Relaxed structures from a DFT study of RuCl2(CO)2 adsorbed on Ru(0001) precovered with 5.9 Cl per nm²

They can include metastable forms and reference structures, such as a clean host or a free molecule. Learned potentials proposed many of the starting structures, and made any amorphous part.

A slab (C2Cl8O2Ru65), relaxed in rev-vdW-DF2 with the first 32 atoms held:
77
Lattice="10.8425 0 0 -5.4212 9.3898 0 0 0 25" pbc="T T F"
Ru 0 1.565 6
Ru 2.711 1.565 6
Ru 5.421 1.565 6
Ru 8.132 1.565 6
Ru -1.355 3.912 6
Ru 1.355 3.912 6
Ru 4.066 3.912 6
Ru 6.777 3.912 6
Ru -2.711 6.26 6
Ru 0 6.26 6
Ru 2.711 6.26 6
Ru 5.421 6.26 6
Ru -4.066 8.607 6
Ru -1.355 8.607 6
Ru 1.355 8.607 6
Ru 4.066 8.607 6
Ru 1.355 0.783 8.138
Ru 4.066 0.783 8.138
Ru 6.777 0.783 8.138
Ru 9.487 0.783 8.138
Ru 0 3.13 8.138
Ru 2.711 3.13 8.138
Ru 5.421 3.13 8.138
Ru 8.132 3.13 8.138
Ru -1.355 5.477 8.138
Ru 1.355 5.477 8.138
Ru 4.066 5.477 8.138
Ru 6.777 5.477 8.138
Ru -2.711 7.825 8.138
Ru 0 7.825 8.138
Ru 2.711 7.825 8.138
Ru 5.421 7.825 8.138
Ru -0.004 1.552 10.267
Ru 2.719 1.555 10.267
Ru 5.445 1.559 10.283
Ru 8.117 1.559 10.282
Ru -1.364 3.903 10.274
Ru 1.358 3.895 10.251
Ru 4.08 3.903 10.274
Ru 6.78 3.896 10.279
Ru -2.709 6.247 10.262
Ru 5.424 6.248 10.263
Ru -0.001 6.268 10.254
Ru 2.717 6.268 10.258
Ru -4.064 8.622 10.28
Ru -1.342 8.611 10.269
Ru 1.359 8.618 10.27
Ru 4.059 8.611 10.27
Ru 4.06 0.775 12.313
Ru 9.491 0.773 12.315
Ru 0.028 3.15 12.303
Ru 2.689 3.149 12.307
Ru -1.321 5.511 12.315
Ru 1.354 5.451 12.279
Ru 4.035 5.509 12.316
Ru 6.777 5.491 12.302
Ru -2.715 7.801 12.297
Ru -0.001 7.801 12.327
Ru 2.713 7.803 12.329
Ru 5.429 7.8 12.299
Ru 1.355 0.797 12.428
Ru 6.777 0.78 12.382
Ru 5.409 3.141 12.361
Ru 8.147 3.141 12.362
Cl 1.354 3.871 14.277
Cl 6.776 6.886 14.279
Cl -0.201 0.668 14.369
Cl 2.912 0.671 14.369
Cl -0.661 6.684 14.361
Cl 3.369 6.679 14.363
Cl 5.114 3.43 14.715
Cl 8.432 3.431 14.716
Ru 6.774 1.634 14.898
C 5.579 0.438 15.647
C 7.97 0.436 15.645
O -0.444 9.101 16.318
O 3.151 9.1 16.315

A slab (C2Cl8O2Ru65), relaxed in rev-vdW-DF2 with the first 32 atoms held:
77
Lattice="10.8425 0 0 -5.4212 9.3898 0 0 0 25" pbc="T T F"
Ru 0 1.565 6
Ru 2.711 1.565 6
Ru 5.421 1.565 6
Ru 8.132 1.565 6
Ru -1.355 3.912 6
Ru 1.355 3.912 6
Ru 4.066 3.912 6
Ru 6.777 3.912 6
Ru -2.711 6.26 6
Ru 0 6.26 6
Ru 2.711 6.26 6
Ru 5.421 6.26 6
Ru -4.066 8.607 6
Ru -1.355 8.607 6
Ru 1.355 8.607 6
Ru 4.066 8.607 6
Ru 1.355 0.783 8.138
Ru 4.066 0.783 8.138
Ru 6.777 0.783 8.138
Ru 9.487 0.783 8.138
Ru 0 3.13 8.138
Ru 2.711 3.13 8.138
Ru 5.421 3.13 8.138
Ru 8.132 3.13 8.138
Ru -1.355 5.477 8.138
Ru 1.355 5.477 8.138
Ru 4.066 5.477 8.138
Ru 6.777 5.477 8.138
Ru -2.711 7.825 8.138
Ru 0 7.825 8.138
Ru 2.711 7.825 8.138
Ru 5.421 7.825 8.138
Ru 8.135 1.545 10.264
Ru -0.004 1.556 10.26
Ru 2.713 1.561 10.251
Ru 5.432 1.558 10.261
Ru -1.343 3.912 10.261
Ru 1.359 3.926 10.275
Ru 4.068 3.925 10.277
Ru 6.77 3.912 10.264
Ru -2.708 6.271 10.276
Ru 0.015 6.258 10.274
Ru 2.715 6.271 10.297
Ru 5.413 6.257 10.274
Ru -4.068 8.591 10.266
Ru -1.349 8.593 10.266
Ru 1.376 8.596 10.271
Ru 4.052 8.598 10.269
Ru 1.382 0.795 12.296
Ru 4.044 0.794 12.298
Ru 6.771 0.792 12.329
Ru 9.496 0.793 12.329
Ru -0.009 3.08 12.317
Ru 2.71 3.097 12.302
Ru 5.434 3.08 12.32
Ru 8.135 3.136 12.279
Ru -1.367 5.456 12.303
Ru 6.79 5.459 12.307
Ru -0.008 7.823 12.311
Ru 5.428 7.821 12.312
Ru 1.338 5.456 12.367
Ru 4.083 5.457 12.368
Ru -2.708 7.828 12.421
Ru 2.715 7.838 12.385
Cl 2.706 1.669 14.281
Cl -2.71 4.738 14.265
Cl -0.77 1.947 14.361
Cl 6.181 1.941 14.364
Cl -4.273 7.838 14.372
Cl -1.15 7.853 14.373
Cl 1.064 5.11 14.719
Cl 4.359 5.11 14.718
Ru 2.71 6.916 14.858
C 1.524 8.12 15.613
C 3.897 8.121 15.611
O 0.932 8.855 16.282
O 4.487 8.86 16.278

A slab (C2Cl8O2Ru65), relaxed in rev-vdW-DF2 with the first 32 atoms held:
77
Lattice="10.8425 0 0 -5.4212 9.3898 0 0 0 25" pbc="T T F"
Ru 0 1.565 6
Ru 2.711 1.565 6
Ru 5.421 1.565 6
Ru 8.132 1.565 6
Ru -1.355 3.912 6
Ru 1.355 3.912 6
Ru 4.066 3.912 6
Ru 6.777 3.912 6
Ru -2.711 6.26 6
Ru 0 6.26 6
Ru 2.711 6.26 6
Ru 5.421 6.26 6
Ru -4.066 8.607 6
Ru -1.355 8.607 6
Ru 1.355 8.607 6
Ru 4.066 8.607 6
Ru 1.355 0.783 8.138
Ru 4.066 0.783 8.138
Ru 6.777 0.783 8.138
Ru 9.487 0.783 8.138
Ru 0 3.13 8.138
Ru 2.711 3.13 8.138
Ru 5.421 3.13 8.138
Ru 8.132 3.13 8.138
Ru -1.355 5.477 8.138
Ru 1.355 5.477 8.138
Ru 4.066 5.477 8.138
Ru 6.777 5.477 8.138
Ru -2.711 7.825 8.138
Ru 0 7.825 8.138
Ru 2.711 7.825 8.138
Ru 5.421 7.825 8.138
Ru -0.011 1.572 10.255
Ru 2.708 1.567 10.262
Ru 5.427 1.566 10.28
Ru 8.129 1.553 10.268
Ru -1.346 3.92 10.265
Ru 1.351 3.916 10.271
Ru 4.072 3.909 10.275
Ru 6.783 3.907 10.302
Ru -2.706 6.249 10.271
Ru 5.43 6.249 10.263
Ru 0.018 6.275 10.271
Ru 2.714 6.254 10.281
Ru -4.067 8.605 10.259
Ru -1.342 8.597 10.264
Ru 1.348 8.589 10.271
Ru 4.066 8.61 10.272
Ru 4.045 0.749 12.304
Ru 1.348 0.775 12.305
Ru 6.762 0.777 12.308
Ru 9.528 0.795 12.319
Ru 0.007 3.093 12.317
Ru 2.726 3.135 12.308
Ru 8.149 3.113 12.348
Ru -1.351 5.494 12.301
Ru 1.345 5.466 12.347
Ru 4.091 5.49 12.318
Ru -2.699 7.849 12.302
Ru 5.423 7.806 12.305
Ru 2.71 7.854 12.339
Ru 5.375 3.114 12.38
Ru 6.782 5.504 12.373
Ru -0.001 7.823 12.376
Cl -2.762 9.317 14.244
Cl 6.941 2.048 14.303
Cl -2.439 4.786 14.286
Cl 5.396 6.402 14.287
Cl -0.337 1.784 14.354
Cl 3.823 3.219 14.403
Cl 1.205 5.251 14.721
Cl 2.798 8.194 14.708
Ru 0.499 7.543 15.046
C -1.153 7.073 15.741
C 0.035 9.205 15.719
O 5.13 0.736 16.341
O -2.108 6.897 16.375

A slab (C2Cl8O2Ru65), relaxed in rev-vdW-DF2 with the first 32 atoms held:
77
Lattice="10.8425 0 0 -5.4212 9.3898 0 0 0 25" pbc="T T F"
Ru 0 1.565 6
Ru 2.711 1.565 6
Ru 5.421 1.565 6
Ru 8.132 1.565 6
Ru -1.355 3.912 6
Ru 1.355 3.912 6
Ru 4.066 3.912 6
Ru 6.777 3.912 6
Ru -2.711 6.26 6
Ru 0 6.26 6
Ru 2.711 6.26 6
Ru 5.421 6.26 6
Ru -4.066 8.607 6
Ru -1.355 8.607 6
Ru 1.355 8.607 6
Ru 4.066 8.607 6
Ru 1.355 0.783 8.138
Ru 4.066 0.783 8.138
Ru 6.777 0.783 8.138
Ru 9.487 0.783 8.138
Ru 0 3.13 8.138
Ru 2.711 3.13 8.138
Ru 5.421 3.13 8.138
Ru 8.132 3.13 8.138
Ru -1.355 5.477 8.138
Ru 1.355 5.477 8.138
Ru 4.066 5.477 8.138
Ru 6.777 5.477 8.138
Ru -2.711 7.825 8.138
Ru 0 7.825 8.138
Ru 2.711 7.825 8.138
Ru 5.421 7.825 8.138
Ru -0.007 1.561 10.254
Ru 2.727 1.571 10.251
Ru 5.434 1.563 10.267
Ru 8.135 1.552 10.269
Ru -1.343 3.917 10.262
Ru 1.359 3.925 10.274
Ru 4.075 3.922 10.267
Ru 6.765 3.904 10.28
Ru -2.699 6.263 10.263
Ru 0.016 6.266 10.279
Ru 2.708 6.276 10.282
Ru 5.415 6.264 10.27
Ru -4.069 8.598 10.258
Ru -1.341 8.599 10.274
Ru 1.372 8.59 10.283
Ru 4.059 8.599 10.27
Ru 1.378 0.797 12.279
Ru 4.039 0.791 12.307
Ru 6.78 0.792 12.313
Ru 9.507 0.795 12.327
Ru -0.012 3.083 12.315
Ru 2.707 3.096 12.303
Ru 8.151 3.146 12.297
Ru -1.366 5.47 12.301
Ru 4.076 5.478 12.315
Ru 6.802 5.483 12.3
Ru -2.753 7.836 12.316
Ru 5.441 7.833 12.329
Ru 5.409 3.122 12.427
Ru 1.354 5.459 12.361
Ru -0.015 7.83 12.361
Ru 2.712 7.825 12.382
Cl 2.752 1.589 14.277
Cl -2.568 4.771 14.28
Cl 6.299 1.839 14.367
Cl -0.691 1.919 14.361
Cl 4.76 4.546 14.368
Cl -4.1 7.826 14.363
Cl 1.249 5.065 14.716
Cl -0.419 7.939 14.714
Ru 1.968 7.402 14.897
C 3.603 6.968 15.646
C 2.4 9.036 15.647
O 8.146 0.53 16.322
O 4.533 6.811 16.315
